Relaxed crystal structures

Pr7SBr12 (R-3), relaxed in r2SCAN+rVV10:
{"group": "R-3", "cell": {"a": 14.941, "c": 9.985}, "sites": [["Pr", "3a", 0, 0, 0], ["Pr", "18f", 0.0465, 0.1652, 0.3404], ["S", "3b", 0, 0, 0.5], ["Br", "18f", 0.0226, 0.5895, 0.166], ["Br", "18f", 0.0534, 0.1914, 0.8442]]}

Pr2Ni2Br (P63/mmc), relaxed in r2SCAN+rVV10:
{"group": "P6_3/mmc", "cell": {"a": 3.999, "c": 16.845}, "sites": [["Pr", "4e", 0, 0, 0.1108], ["Ni", "4f", "1/3", "2/3", -0.0002], ["Br", "2c", "1/3", "2/3", 0.25]]}

PrC12Br2 (Immm), relaxed in r2SCAN+rVV10:
{"group": "Immm", "cell": {"a": 7.401, "b": 8.513, "c": 13.382}, "sites": [["Pr", "4i", 0, 0, 0.1824], ["Br", "8k", 0.25, 0.25, 0.25], ["C", "8n", 0.1694, 0.0839, 0], ["C", "8n", 0.3354, 0.1677, 0], ["C", "8n", 0.3339, 0.3338, 0], ["C", "8n", 0.1667, 0.4173, 0], ["C", "4g", 0, 0.1688, 0], ["C", "4g", 0, 0.3355, 0], ["C", "4h", 0, 0.4161, 0.5], ["C", "4h", 0, 0.084, 0.5]]}

Pr2C24Br5 (C2/m), relaxed in r2SCAN+rVV10:
{"group": "C2/m", "cell": {"a": 14.754, "b": 8.559, "c": 6.918, "beta": 101.38}, "sites": [["Pr", "4i", 0.7916, 0, 0.3911], ["Br", "2c", 0, 0, 0.5], ["Br", "8j", 0.1388, 0.311, 0.4933], ["C", "4g", 0, 0.0835, 0], ["C", "4g", 0, 0.4166, 0], ["C", "8j", 0.1658, 0.0835, -0.0047], ["C", "8j", 0.3337, 0.0832, -0.0011], ["C", "8j", 0.0823, 0.1673, -0.0039], ["C", "8j", 0.0825, 0.3332, -0.0025], ["C", "8j", 0.2499, 0.167, -0.0022]]}

PrC12Br2 (Imma), relaxed in r2SCAN+rVV10:
{"group": "Imma", "cell": {"a": 7.411, "b": 8.536, "c": 13.976}, "sites": [["Pr", "4e", 0, 0.25, 0.172], ["Br", "8g", 0.25, 0.0189, 0.25], ["C", "16j", 0.1679, 0.1669, -0.0023], ["C", "16j", 0.3347, 0.083, -0.001], ["C", "8h", 0, 0.0829, -0.0013], ["C", "8h", 0, 0.6661, 0.4982]]}

PrC12Br2 (Cmme), relaxed in r2SCAN+rVV10:
{"group": "Cmme", "cell": {"a": 8.517, "b": 14.807, "c": 6.769}, "sites": [["Pr", "4g", 0, 0.25, 0.3628], ["Br", "8k", 0.25, 0.1259, 0.5], ["C", "8n", 0.167, 0.25, 0.001], ["C", "16o", 0.167, 0.0826, 0.0004], ["C", "16o", 0.0832, 0.166, 0.0006], ["C", "8h", 0.0839, 0, 0]]}

PrC16Br2 (Imma), relaxed in r2SCAN+rVV10:
{"group": "Imma", "cell": {"a": 8.515, "b": 9.85, "c": 13.496}, "sites": [["Pr", "4e", 0, 0.25, 0.1856], ["Br", "8g", 0.25, 0.0597, 0.25], ["C", "8i", 0.1676, 0.25, 0.0036], ["C", "8i", 0.3343, 0.25, 0.0028], ["C", "8f", 0.1677, 0, 0], ["C", "8f", 0.3338, 0, 0], ["C", "16j", 0.0837, 0.1243, 0.0023], ["C", "16j", 0.4168, 0.1249, 0.0014]]}

PrC16Br2 (Pmma), relaxed in r2SCAN+rVV10:
{"group": "Pmma", "cell": {"a": 8.516, "b": 9.851, "c": 6.742}, "sites": [["Pr", "2e", 0.25, 0, 0.3644], ["Br", "4h", 0, 0.1885, 0.5], ["C", "4i", 0.083, 0, 0.0011], ["C", "4j", 0.0833, 0.5, 0.0001], ["C", "8l", 0.0829, 0.2515, 0.0004], ["C", "8l", 0.1669, 0.1262, 0.0006], ["C", "8l", 0.1665, 0.3754, 0.0002]]}

PrC12Br2 (Fmmm), relaxed in r2SCAN+rVV10:
{"group": "Fmmm", "cell": {"a": 8.518, "b": 14.811, "c": 13.507}, "sites": [["Pr", "8i", 0, 0, 0.1798], ["Br", "16k", 0.25, 0.1235, 0.25], ["C", "8g", 0.1684, 0, 0], ["C", "8g", 0.3353, 0, 0], ["C", "16o", 0.0843, 0.0849, 0], ["C", "16o", 0.4174, 0.0832, 0], ["C", "16o", 0.1676, 0.1678, 0], ["C", "16o", 0.3337, 0.1671, 0], ["C", "16o", 0.084, 0.2506, 0]]}

PrC12Br2 (C2/m), relaxed in r2SCAN+rVV10:
{"group": "C2/m", "cell": {"a": 14.806, "b": 8.515, "c": 7.153, "beta": 109.24}, "sites": [["Pr", "4i", 0.227, 0, 0.3662], ["Br", "8j", 0.126, 0.2501, 0.5059], ["C", "4g", 0, 0.1671, 0], ["C", "4g", 0, 0.3338, 0], ["C", "8j", 0.1675, 0.1674, 0.0062], ["C", "8j", 0.1671, 0.3336, 0.0053], ["C", "8j", 0.0835, 0.0839, 0.0033], ["C", "8j", 0.0835, 0.4168, 0.0031], ["C", "8j", 0.2508, 0.0833, 0.0003]]}

PrC12Br2 (Pmm2), relaxed in r2SCAN+rVV10:
{"group": "Pmm2", "cell": {"a": 4.261, "b": 7.4, "c": 6.78}, "sites": [["Pr", "1a", 0, 0, 0.355], ["Br", "2h", 0.5, 0.2499, 0.4893], ["C", "2e", 0.3339, 0, -0.0027], ["C", "4i", 0.1665, 0.168, -0.0064], ["C", "4i", 0.334, 0.3348, -0.0092], ["C", "2f", 0.1678, 0.5, -0.0108]]}
